Relaxed surfaces of NaZr3Te6 (P-31m)

Miller indices refer to the conventional cell with roughly a = 6.9 Å, c = 7.5 Å. A slab's termination, or an adsorbate's site, needn't be the most stable one. Unless it was free, the lattice is the bulk crystal's, which may come from another functional.

A (2-1-12) slab (5 Na, 30 Te and 15 Zr atoms), relaxed in r2SCAN+rVV10:
50
Lattice="10.281 0 0 0 12.0399 0 0 0 25.976" pbc="T T F"
Te 4.872 0 7.032
Te 1.167 4.028 7.547
Te 1.167 8.012 7.547
Te 1.099 0 7.59
Te 5.185 4.004 7.842
Te 5.185 8.036 7.842
Zr 3.155 2.046 8.074
Zr 3.155 9.994 8.074
Zr 3.188 6.02 8.172
Na 6.702 0 9.414
Te 9.078 6.02 10.038
Te 9.048 2.044 10.071
Te 9.048 9.996 10.071
Na 6.035 6.02 10.156
Zr 0.793 0 10.463
Zr 0.788 4.033 10.53
Zr 0.788 8.007 10.53
Te 2.977 2.04 10.837
Te 2.977 10 10.837
Te 2.942 6.02 10.949
Te 6.756 0 12.611
Te 6.69 4.004 12.588
Te 6.69 8.036 12.588
Na 3.672 0 12.988
Zr 8.812 2.069 12.988
Zr 8.812 6.02 12.988
Zr 8.812 9.971 12.988
Te 0.587 0 13.365
Te 0.653 4.004 13.388
Te 0.653 8.036 13.388
Te 4.401 6.02 15.027
Te 4.366 2.04 15.139
Te 4.366 10 15.139
Zr 6.555 4.033 15.446
Zr 6.555 8.007 15.446
Zr 6.55 0 15.513
Na 1.308 6.02 15.82
Te 8.576 2.044 15.905
Te 8.546 6.02 15.938
Te 8.576 9.996 15.905
Na 0.641 0 16.562
Zr 4.155 6.02 17.804
Zr 4.188 2.046 17.902
Zr 4.188 9.994 17.902
Te 2.158 4.004 18.134
Te 2.158 8.036 18.134
Te 6.244 0 18.386
Te 6.176 4.028 18.429
Te 6.176 8.012 18.429
Te 2.471 0 18.944

A (0001) slab (4 Na, 24 Te and 12 Zr atoms), relaxed in r2SCAN+rVV10:
40
Lattice="6.9513 0 0 0 12.0399 0 0 0 30.1496" pbc="T T F"
Na 0.011 0 7.624
Te 4.616 0 9.522
Te 1.179 2.043 9.525
Te 4.632 4.032 9.505
Te 1.163 6.02 9.508
Te 4.632 8.008 9.505
Te 1.179 9.997 9.525
Zr 0.022 0 11.315
Zr 3.507 2.048 11.283
Zr 6.931 4.053 11.274
Zr 3.465 6.02 11.287
Zr 6.931 7.987 11.274
Zr 3.507 9.992 11.283
Te 2.38 0 13.031
Te 5.792 2.04 13.055
Te 2.292 3.982 13.054
Te 5.817 6.02 13.079
Te 2.292 8.058 13.054
Te 5.792 10 13.055
Na 0.047 0 15.069
Na 3.429 6.02 15.081
Te 4.61 0 17.071
Te 1.183 2.038 17.096
Te 4.634 3.98 17.095
Te 1.095 6.02 17.118
Te 4.634 8.06 17.095
Te 1.183 10.002 17.096
Zr 3.453 6.02 18.834
Zr 0.01 0 18.862
Zr 3.496 1.967 18.875
Zr 6.92 3.972 18.867
Zr 6.92 8.068 18.867
Zr 3.496 10.073 18.875
Te 2.313 0 20.641
Te 5.795 1.988 20.645
Te 2.297 3.977 20.625
Te 5.811 6.02 20.628
Te 2.297 8.062 20.625
Te 5.795 10.052 20.645
Na 3.464 6.02 22.526

A (11-20) slab (4 Na, 24 Te and 12 Zr atoms), relaxed in r2SCAN+rVV10:
40
Lattice="7.5748 0 0 0 12.0399 0 0 0 27.7754" pbc="T T F"
Te 1.407 1.967 7.299
Te 1.367 6.02 7.253
Te 1.407 10.073 7.299
Na 3.734 0 8.409
Zr 0.203 0 8.949
Zr 0.243 4.019 8.853
Zr 0.243 8.021 8.853
Te 5.854 2.041 9.785
Te 5.902 6.02 9.765
Te 5.854 9.999 9.785
Te 1.863 3.954 11.086
Te 1.863 8.086 11.086
Te 1.892 0 11.153
Na 3.854 6.02 12.056
Zr 7.548 1.988 12.247
Zr 0.007 6.02 12.243
Zr 7.548 10.052 12.247
Te 5.73 0 13.269
Te 5.774 3.989 13.307
Te 5.774 8.051 13.307
Te 1.801 2.031 14.468
Te 1.845 6.02 14.506
Te 1.801 10.009 14.468
Zr 7.568 0 15.532
Zr 0.027 4.032 15.528
Zr 0.027 8.008 15.528
Na 3.721 0 15.719
Te 5.683 6.02 16.623
Te 5.712 2.066 16.69
Te 5.712 9.973 16.69
Te 1.673 0 18.011
Te 1.721 3.979 17.991
Te 1.721 8.061 17.991
Zr 7.371 6.02 18.827
Zr 7.332 2.001 18.923
Zr 7.332 10.039 18.923
Na 3.84 6.02 19.366
Te 6.208 0 20.523
Te 6.168 4.053 20.476
Te 6.168 7.987 20.476

A (2-1-11) slab (8 Na, 48 Te and 24 Zr atoms), relaxed in r2SCAN+rVV10:
80
Lattice="10.281 0 0 3.8189 19.5201 0 0 0 27.6359" pbc="T T F"
Te 10.209 0.068 7.823
Te 4.982 6.221 8.325
Te 2.677 3.021 8.435
Te 9.774 12.795 8.358
Te 12.127 16.027 8.484
Te 7.557 9.362 8.663
Zr 10.336 2.548 9.277
Zr 11.741 18.693 9.278
Te 7.436 2.065 9.38
Te 9.78 5.352 9.393
Zr 2.389 5.725 9.379
Te 1.951 8.576 9.427
Zr 4.892 8.829 9.398
Te 4.376 11.683 9.365
Zr 7.25 12.032 9.407
Te 6.615 14.918 9.383
Zr 9.476 15.415 9.393
Na 5.704 17.912 9.383
Te 8.906 18.291 9.352
Na 12.227 13.381 10.275
Na 5.123 3.778 10.36
Te 0.555 2.12 11.959
Te 12.275 18.326 11.97
Te 2.895 5.327 12.093
Te 5.253 8.493 12.109
Te 7.695 11.851 12.122
Te 9.972 15.084 12.105
Zr 7.859 1.736 12.273
Zr 10.236 5.005 12.319
Zr 2.33 8.236 12.318
Zr 4.703 11.465 12.345
Zr 7.021 14.703 12.335
Zr 9.354 17.987 12.329
Te 5.001 1.306 12.509
Te 7.377 4.608 12.546
Te 9.76 7.822 12.519
Te 12.093 11.072 12.527
Te 4.162 14.311 12.49
Te 6.5 17.564 12.471
Na 4.239 19.237 13.776
Na 7.511 9.407 13.86
Te 8.452 1.302 15.117
Te 10.835 4.515 15.09
Te 2.93 7.818 15.127
Te 7.588 14.332 15.146
Te 9.938 17.572 15.109
Te 5.25 11.08 15.165
Zr 5.601 0.888 15.318
Zr 7.976 4.119 15.317
Zr 2.396 10.657 15.307
Zr 4.728 13.941 15.301
Zr 7.047 17.179 15.291
Zr 10.353 7.388 15.363
Te 2.678 0.631 15.526
Te 5.036 3.797 15.543
Te 12.059 13.56 15.531
Te 4.055 16.793 15.513
Te 7.376 7.004 15.677
Te 9.756 10.317 15.666
Na 2.808 5.346 17.276
Na 9.804 15.262 17.361
Zr 3.039 0.295 18.238
Te 5.98 0.548 18.209
Te 8.432 3.772 18.243
Zr 12.555 13.229 18.243
Zr 4.5 16.612 18.229
Zr 5.542 3.399 18.257
Te 10.776 7.059 18.256
Te 2.844 10.353 18.284
Na 6.046 10.731 18.253
Te 5.135 13.726 18.253
Te 7.374 16.961 18.271
Zr 7.876 6.576 18.359
Zr 10.29 9.951 18.358
Te 4.193 19.282 18.972
Te 5.254 6.102 19.201
Te 9.904 12.617 19.152
Te 2.949 2.903 19.311
Te 12.257 15.848 19.278
Te 8.003 9.056 19.813

A (3-1-22) slab (6 Na, 36 Te and 18 Zr atoms), relaxed in r2SCAN+rVV10:
60
Lattice="10.281 0 0 -0.881 15.8077 0 0 0 26.6282" pbc="T T F"
Te 7.495 0.808 7.434
Te 6.96 6.026 7.448
Zr 7.653 3.459 8.205
Te 8.979 9.409 8.336
Na 8.987 14.637 8.319
Te 0.059 3.875 8.377
Zr 9.472 6.671 8.778
Te 1.995 7.113 8.898
Te 1.043 12.654 8.897
Zr 1.272 9.868 9.438
Te 4.14 10.281 9.408
Te 4.177 0.04 9.726
Na 6.458 8.212 9.856
Zr 3.613 13.07 10.007
Te 6.524 13.312 10.026
Zr 6.953 0.347 10.285
Te 9.914 0.727 10.843
Te 6.629 3.297 10.753
Zr 9.539 3.594 11.266
Te 2.076 3.985 11.437
Te 8.853 6.464 11.486
Zr 1.511 6.795 11.83
Te 4.378 7.09 11.997
Na 4.226 1.907 12.14
Te 0.827 9.655 12.143
Zr 3.828 9.917 12.376
Te 6.722 10.279 12.581
Te 3.271 12.866 12.722
Zr 6.213 13.117 12.996
Te 6.547 0.183 13.246
Te 9.022 13.485 13.382
Zr 9.356 0.551 13.632
Te 2.016 0.801 13.906
Te 8.847 3.389 14.047
Zr 1.46 3.751 14.252
Te 4.46 4.012 14.485
Na 1.062 11.761 14.488
Te 0.91 6.578 14.631
Zr 3.777 6.873 14.798
Te 6.716 7.204 15.142
Te 3.212 9.683 15.191
Zr 6.03 10.074 15.362
Te 5.655 12.94 15.785
Te 8.94 10.37 15.875
Zr 8.616 13.321 16.343
Te 9.045 0.356 16.602
Zr 1.675 0.598 16.622
Na 9.111 5.456 16.772
Te 1.111 13.628 16.903
Te 1.148 3.387 17.22
Zr 4.016 3.8 17.19
Te 4.245 1.014 17.731
Te 3.293 6.554 17.73
Zr 6.097 6.997 17.85
Te 6.59 4.259 18.292
Te 5.229 9.793 18.251
Na 5.701 14.838 18.309
Zr 7.916 10.209 18.423
Te 8.608 7.641 19.181
Te 8.074 12.86 19.194

A (11-21) slab (4 Na, 24 Te and 12 Zr atoms), relaxed in r2SCAN+rVV10 with the first 13 atoms held:
40
Lattice="10.281 0 0 -3.231 9.7601 0 0 0 28.0879" pbc="T T F"
Zr 2.35 0.778 12.464
Zr 4.7 4.031 12.464
Zr 7.05 7.285 12.464
Te -1.165 5.759 13.818
Te 1.217 9.056 13.818
Te 6.798 2.516 13.861
Na 1.909 6.047 14.044
Te -2.979 9.578 14.227
Te 2.602 3.038 14.27
Te 4.984 6.335 14.27
Zr 4.7 1.556 15.623
Zr 7.05 4.809 15.623
Zr -0.881 8.063 15.623
Te 1.696 1.226 7.425
Te 3.614 4.816 7.359
Te 6.419 7.765 7.425
Na -0.717 7.944 7.464
Zr 2.532 3.139 9.349
Zr 4.865 6.37 9.349
Zr -3.019 9.607 9.432
Te 4.504 1.672 10.631
Te 6.878 4.959 10.631
Te -1.006 8.153 10.692
Na 7.563 1.963 10.91
Te 0.302 2.333 10.999
Te 2.613 5.539 11.025
Te 4.93 8.74 10.999
Te 6.756 0.023 17.04
Te 9.151 3.339 17.04
Te 1.21 6.552 17.068
Na 9.786 0.358 17.275
Te 4.864 3.913 17.413
Te 2.577 0.651 17.461
Te 7.241 7.109 17.461
Zr 6.851 2.478 18.718
Zr -1.025 5.7 18.779
Zr 1.317 8.942 18.779
Te 5.533 0.971 20.671
Te 7.867 4.203 20.671
Te -0.023 7.443 20.711

A (2-1-11) slab (4 Na, 24 Te and 12 Zr atoms), relaxed in r2SCAN+rVV10 with the first 17 atoms held:
40
Lattice="10.281 0 0 3.231 9.7601 0 0 0 26.3855" pbc="T T F"
Te 0.51 0.369 10.702
Zr 7.931 0.778 10.988
Zr 5.581 4.031 10.988
Zr 3.231 7.285 10.988
Te 5.071 1.154 11.317
Te 2.689 4.451 11.317
Te 10.652 7.694 11.274
Na 8.371 6.047 12.568
Te 8.441 1.18 13.818
Te 3.773 7.643 13.818
Te 6.091 4.4 13.861
Zr 5.581 1.556 14.147
Zr 3.231 4.809 14.147
Zr 11.162 8.063 14.147
Te 2.721 1.965 14.433
Te 10.652 5.185 14.476
Te 8.27 8.483 14.476
Te 10.628 2.678 7.031
Te 5.882 9.248 7.031
Te 8.364 6.041 7.245
Zr 0.019 0.014 7.987
Te 7.445 0.491 8.114
Zr 8.101 3.372 8.058
Te 5.207 3.761 8.071
Zr 5.747 6.63 8.058
Te 2.805 6.913 8.114
Na 2.808 2.029 9.018
Te 8.564 3.639 10.774
Te 6.146 6.986 10.774
Na 0.484 0.35 15.979
Na 6.919 4.998 16.837
Te 11.682 8.438 17.039
Te 6.116 1.927 17.093
Zr 3.211 2.319 17.142
Te 3.752 5.2 17.093
Zr 11.197 5.56 17.171
Zr 8.798 8.882 17.171
Te 10.848 2.89 18.015
Te 6.153 9.39 18.015
Te 8.885 6.418 18.623

A (21-31) slab (6 Na, 36 Te and 18 Zr atoms), relaxed in r2SCAN+rVV10 with the first 26 atoms held:
60
Lattice="10.281 0 0 1.469 14.1485 0 0 0 29.8" pbc="T T F"
Te 7.302 8.704 12.141
Zr 3.819 13.905 12.338
Te 9.148 4.956 12.535
Te 4.952 5.556 12.818
Zr 1.469 10.733 13.064
Te 6.766 1.742 13.272
Na 9.84 2.073 13.428
Te 2.634 2.405 13.583
Zr 9.4 7.562 13.791
Te 5.917 12.739 14.037
Te 1.721 13.339 14.32
Zr 7.05 4.391 14.517
Te 3.567 9.591 14.715
Te 9.652 10.191 14.997
Zr 4.7 1.22 15.243
Te 1.185 6.377 15.451
Na 4.259 6.708 15.607
Te 7.334 7.04 15.763
Zr 3.819 12.197 15.97
Te 9.148 3.225 16.217
Te 4.952 3.826 16.499
Zr 1.469 9.026 16.696
Te 6.798 0.077 16.894
Te 2.602 0.678 17.176
Zr 9.4 5.854 17.423
Te 5.885 11.012 17.63
Te 2.935 13.55 7.278
Te 10.951 10.104 8.012
Te 8.496 7.038 8.71
Zr 2.239 1.24 9.181
Na 9.888 4.207 9.437
Zr 1.551 12.298 9.436
Te 2.709 3.931 9.534
Te 6.702 3.618 9.596
Zr 9.591 9.129 10.292
Te 4.53 0.273 10.397
Te 10.281 0.817 10.736
Zr 7.142 6.029 10.965
Te 3.552 11.215 11.042
Na 6.623 11.533 11.228
Te 9.666 11.872 11.333
Zr 4.721 2.994 11.523
Te 1.311 8.019 11.834
Na 8.924 11.346 17.823
Te 1.699 11.733 17.985
Zr 7.036 2.632 18.256
Te 3.626 7.885 18.418
Zr 6.044 13.74 18.749
Te 9.672 8.479 18.756
Te 1.472 4.738 18.882
Te 7.268 5.357 19.359
Zr 3.69 10.578 19.527
Na 1.879 1.48 20.229
Te 9.051 1.64 20.203
Te 5.049 1.988 20.153
Zr 1.454 7.375 20.276
Zr 9.567 4.329 20.53
Te 4.714 12.748 21.032
Te 2.344 9.542 21.766
Te 10.413 6.099 22.458

A (11-22) slab (5 Na, 30 Te and 15 Zr atoms), relaxed in r2SCAN+rVV10 with the first 27 atoms held:
50
Lattice="10.281 0 0 0 12.0399 0 0 0 29.8659" pbc="T T F"
Te 9.771 2.034 12.123
Te 9.739 6.02 12.088
Te 9.771 10.006 12.123
Na 7.49 0 12.622
Zr 2.35 2.007 12.622
Zr 2.35 6.02 12.622
Zr 2.35 10.033 12.622
Te 5.21 2.034 13.12
Te 5.21 10.006 13.12
Te 5.242 6.02 13.155
Te 1.808 0 14.649
Te 1.84 3.986 14.684
Te 1.84 8.054 14.684
Zr 4.7 0 15.182
Zr 4.7 4.013 15.182
Na 9.84 6.02 15.182
Zr 4.7 8.027 15.182
Te 7.592 0 15.716
Te 7.56 3.986 15.681
Te 7.56 8.054 15.681
Te 4.19 2.034 17.244
Te 4.158 6.02 17.21
Te 4.19 10.006 17.244
Na 1.909 0 17.743
Zr 7.05 2.007 17.743
Zr 7.05 6.02 17.743
Zr 7.05 10.033 17.743
Na 2.162 0 7.396
Te 10.18 1.993 8.126
Te 10.18 10.047 8.126
Te 9.403 6.02 8.395
Zr 0.207 3.976 10.125
Zr 0.207 8.064 10.125
Zr 0.245 0 10.166
Te 3.003 0 10.523
Te 2.951 4.028 10.508
Na 7.006 6.02 10.52
Te 2.951 8.012 10.508
Te 9.936 2.037 18.279
Te 9.965 6.02 18.313
Te 9.936 10.003 18.279
Te 6.456 0 19.829
Te 6.482 4.018 19.829
Te 6.482 8.022 19.829
Zr 9.192 0 20.316
Zr 9.223 4.019 20.333
Zr 9.223 8.021 20.333
Te 9.656 1.997 22.207
Te 9.618 6.02 22.234
Te 9.656 10.043 22.207

A (22-41) slab (7 Na, 42 Te and 21 Zr atoms), relaxed in r2SCAN+rVV10 with the first 29 atoms held:
70
Lattice="12.0399 0 0 -6.02 15.5432 0 0 0 28.2436" pbc="T T F"
Te 0 6.687 12.229
Te 3.986 6.697 12.275
Te 8.054 6.697 12.275
Zr 2.007 0.777 12.428
Zr 6.02 0.777 12.428
Zr 10.033 0.777 12.428
Te -2.034 10.4 12.581
Te 2.034 10.4 12.581
Te 6.02 10.411 12.627
Na 0 12.629 13.275
Te 6.02 14.847 13.922
Te -2.034 14.858 13.968
Te 2.034 14.858 13.968
Zr 0 8.937 14.122
Zr 4.013 8.937 14.122
Zr 8.027 8.937 14.122
Te 2.034 3.017 14.275
Te 6.02 3.028 14.321
Te 10.006 3.017 14.275
Na 0 5.246 14.969
Te 6.02 7.464 15.616
Te -2.034 7.475 15.662
Te 2.034 7.475 15.662
Zr 0 1.554 15.816
Zr 4.013 1.554 15.816
Zr 8.027 1.554 15.816
Te -3.986 11.177 15.969
Te 0 11.188 16.015
Te 3.986 11.177 15.969
Te 6.02 0.798 7.26
Te 1.977 0.958 7.326
Te 10.063 0.958 7.326
Na 0 3.366 7.813
Te 0 8.355 8.858
Te 4.029 9.101 9.033
Te 8.011 9.101 9.033
Zr 4.027 0.188 9.13
Zr 8.013 0.188 9.13
Zr 0 0.187 9.225
Na 6.02 11.653 9.634
Te -3.98 14.06 10.488
Te 0 14.084 10.485
Te 3.98 14.06 10.488
Zr -2.025 8.253 10.833
Zr 2.025 8.253 10.833
Te 3.983 2.335 10.883
Te 8.057 2.335 10.883
Te 0 2.386 10.945
Zr 6.02 8.287 10.882
Na 6.02 4.519 11.595
Na 6.02 13.372 16.713
Te 6.02 0.001 17.34
Te 2.038 0.046 17.399
Te 10.001 0.046 17.399
Zr -1.999 9.597 17.421
Zr 1.999 9.597 17.421
Zr 6.02 9.595 17.357
Te 0 3.825 17.719
Te 4.005 3.844 17.69
Te 8.035 3.844 17.69
Na 6.02 6.241 18.659
Zr 2.015 2.231 19.14
Zr 6.02 2.176 19.074
Zr 10.025 2.231 19.14
Te 4.039 8.828 19.221
Te 8.001 8.828 19.221
Te 0 9.013 19.288
Te 4.029 1.632 20.967
Te 8.011 1.632 20.967
Te 0 1.672 20.992

A (21-32) slab (6 Na, 36 Te and 18 Zr atoms), relaxed in r2SCAN+rVV10 with the first 27 atoms held:
60
Lattice="10.281 0 0 0.881 15.8077 0 0 0 29.1582" pbc="T T F"
Te 10.029 8.009 12.086
Zr 3.231 15.677 12.321
Te 5.833 7.579 12.592
Te 2.066 4.823 12.692
Na 5.14 4.585 12.971
Zr 5.581 12.489 12.971
Te 8.215 4.348 13.25
Te 4.448 1.592 13.351
Zr 7.931 9.301 13.622
Te 0.252 1.162 13.857
Te 7.679 14.253 14.037
Zr 10.281 6.114 14.272
Te 3.483 13.823 14.542
Te 9.997 11.067 14.643
Zr 2.35 2.926 14.922
Na 2.79 10.83 14.922
Te 5.865 10.592 15.201
Te 2.098 7.836 15.302
Zr 5.581 15.546 15.572
Te 8.183 7.406 15.807
Te 4.448 4.69 15.987
Zr 7.931 12.358 16.222
Te 0.252 4.26 16.492
Te 6.766 1.504 16.593
Na 9.84 1.266 16.872
Zr 10.281 9.17 16.872
Te 2.634 1.029 17.151
Te 2.1 14.007 7.585
Te 4.49 10.674 8.157
Te 7.045 7.624 8.795
Na 10.162 7.958 8.826
Te 9.826 4.905 9.448
Zr 1.177 15.676 9.574
Zr 3.298 12.614 9.768
Te 8.306 1.32 10.149
Te 2.191 1.813 10.131
Zr 5.712 9.516 10.439
Te 5.293 14.34 10.658
Na 8.397 14.314 11.043
Zr 8.067 6.333 11.122
Te 7.732 11.196 11.329
Te 1.178 13.677 11.52
Zr 10.23 3.06 11.576
Te 3.477 10.657 11.913
Te 10.007 14.127 17.336
Zr 2.44 5.936 17.626
Te 2.012 11.192 17.811
Te 5.759 13.621 17.818
Zr 4.588 2.716 18.149
Te 8.126 10.482 18.488
Na 7.329 7.379 18.83
Zr 7.748 15.299 18.782
Te 4.335 7.838 18.886
Te 10.488 7.236 19.093
Zr 10.087 12.182 19.509
Te 2.819 4.146 19.738
Zr 2.089 9.195 19.686
Te 5.835 1.577 20.369
Te 8.64 13.932 21.079
Te 0.981 10.743 21.67

A (21-33) slab (7 Na, 42 Te and 21 Zr atoms), relaxed in r2SCAN+rVV10 with the first 36 atoms held:
70
Lattice="10.281 0 0 2.35 18.2406 0 0 0 29.7501" pbc="T T F"
Te 5.21 2.443 12
Te 1.808 12.565 12.108
Zr 4.7 16.613 12.073
Zr 4.7 12.64 12.637
Te 7.56 16.656 12.571
Te 1.84 8.623 12.702
Zr 4.7 8.666 13.2
Te 7.592 12.715 13.165
Te 1.84 4.596 13.273
Na 9.84 6.679 13.482
Te 7.56 8.763 13.69
Te 1.808 0.644 13.799
Zr 4.7 4.693 13.763
Zr 4.7 0.719 14.327
Te 7.56 4.736 14.261
Te 4.19 14.943 14.393
Te 7.592 0.794 14.855
Zr 7.05 14.986 14.89
Te 4.19 10.915 14.964
Na 1.909 12.999 15.172
Te 9.91 15.083 15.38
Te 4.158 6.964 15.489
Zr 7.05 11.012 15.454
Zr 7.05 7.039 16.017
Te 9.91 11.056 15.951
Te 4.19 3.022 16.083
Te 9.942 7.114 16.545
Zr 7.05 3.065 16.581
Te 6.54 17.235 16.654
Na 1.909 1.079 16.862
Te 9.91 3.162 17.071
Zr 9.4 17.332 17.144
Te 6.508 13.284 17.179
Te 12.26 17.375 17.642
Zr 9.4 13.359 17.707
Te 6.54 9.342 17.773
Te 12.282 16.137 7.726
Na 4.717 6.292 8.306
Te 11.716 12.021 8.442
Te 2.195 8.021 8.767
Te 2.674 4.158 9.229
Zr 2.613 17.981 9.696
Te 3.003 0.066 9.762
Zr 2.453 14.294 9.829
Te 5.206 14.305 10.246
Te 9.756 2.238 10.521
Zr 2.54 10.241 10.458
Na 9.327 12.331 10.544
Te 5.287 10.372 10.818
Zr 2.658 6.301 11.05
Zr 2.319 2.385 11.446
Te 5.413 6.405 11.442
Na 7.566 0.437 11.768
Te 12.027 16.324 11.777
Te 2.09 13.634 18.112
Te 6.406 5.302 18.364
Zr 9.449 9.286 18.373
Na 4.14 7.457 18.641
Zr 9.151 5.414 18.814
Te 6.467 1.371 18.943
Te 2.039 9.542 19.138
Zr 9.206 1.442 19.372
Te 8.871 15.654 19.511
Te 8.862 11.681 20.028
Zr 11.607 15.762 19.999
Zr 11.607 11.976 20.163
Te 9.031 7.586 20.542
Te 9.851 3.698 20.91
Te 12.007 17.996 21.576
Te 1.814 13.876 22.089

A (21-33) slab (10 Na, 60 Te and 30 Zr atoms), relaxed in r2SCAN+rVV10 with the first 34 atoms held:
100
Lattice="10.281 0 0 2.35 18.2406 0 0 0 34.8209" pbc="T T F"
Te 7.592 0.794 14.855
Zr 7.05 14.986 14.89
Te 4.19 10.915 14.964
Na 1.909 12.999 15.172
Te 9.91 15.083 15.38
Te 4.158 6.964 15.489
Zr 7.05 11.012 15.454
Zr 7.05 7.039 16.017
Te 9.91 11.056 15.951
Te 4.19 3.022 16.083
Te 9.942 7.114 16.545
Zr 7.05 3.065 16.581
Te 6.54 17.235 16.654
Na 1.909 1.079 16.862
Te 9.91 3.162 17.071
Zr 9.4 17.332 17.144
Te 6.508 13.284 17.179
Te 12.26 17.375 17.642
Zr 9.4 13.359 17.707
Te 6.54 9.342 17.773
Te 2.011 13.434 18.236
Te 6.54 5.315 18.344
Zr 9.4 9.385 18.271
Na 4.259 7.398 18.553
Zr 9.4 5.412 18.834
Te 1.979 9.482 18.761
Te 6.508 1.363 18.87
Te 1.979 5.455 19.332
Zr 9.4 1.438 19.398
Te 8.89 15.662 19.464
Te 2.011 1.513 19.926
Te 8.89 11.634 20.035
Zr 11.75 15.705 19.961
Na 6.609 13.718 20.243
Te 12.309 16.062 7.805
Na 4.843 6.285 8.31
Te 11.815 12.031 8.462
Te 2.34 8.069 8.725
Te 2.744 4.177 9.17
Zr 2.667 17.916 9.729
Te 3.045 -0.001 9.808
Zr 2.521 14.249 9.956
Te 5.27 14.305 10.327
Te 9.798 2.213 10.389
Zr 2.622 10.266 10.474
Na 9.411 12.341 10.53
Te 5.352 10.389 10.879
Zr 2.72 6.335 10.989
Zr 2.344 2.405 11.371
Te 5.447 6.411 11.479
Na 7.637 0.504 11.78
Te 12.123 16.33 11.861
Te 5.18 2.432 11.985
Te 1.841 12.518 12.198
Zr 4.851 16.571 12.235
Te 7.671 16.669 12.571
Te 1.873 8.614 12.658
Zr 4.805 12.655 12.741
Te 7.647 12.714 13.134
Te 1.845 4.624 13.159
Zr 4.819 8.687 13.288
Na 9.887 6.668 13.462
Te 1.827 0.7 13.737
Te 7.633 8.765 13.682
Zr 4.782 4.669 13.821
Te 7.6 4.726 14.246
Zr 4.723 0.716 14.345
Te 4.198 14.923 14.477
Te 4.346 15.874 20.418
Zr 11.738 11.752 20.517
Te 8.858 7.695 20.602
Zr 1.418 7.786 21.033
Te 8.842 3.739 21.148
Te 4.324 11.743 21.095
Zr 1.391 3.77 21.592
Te 4.4 7.749 21.733
Te 11.18 17.959 21.729
Na 6.545 1.83 21.979
Te 4.26 3.882 22.218
Zr 3.706 18.087 22.175
Te 11.177 14.004 22.282
Zr 3.704 14.131 22.627
Te 6.634 18.177 22.814
Te 11.347 10.053 22.859
Te 6.704 14.43 23.164
Te 0.804 6.024 23.404
Zr 3.935 9.961 23.517
Na 8.925 8.273 23.773
Te 0.778 2.109 23.986
Zr 3.522 6.11 23.98
Te 6.77 10.301 24.292
Zr 3.495 2.177 24.523
Te 3.192 16.372 24.526
Te 3.274 12.442 25.042
Zr 5.904 16.536 25.082
Zr 5.997 12.763 25.213
Te 3.415 8.309 25.687
Te 4.134 4.41 26.1
Te 3.783 0.487 26.747
Te 6.439 14.638 27.159
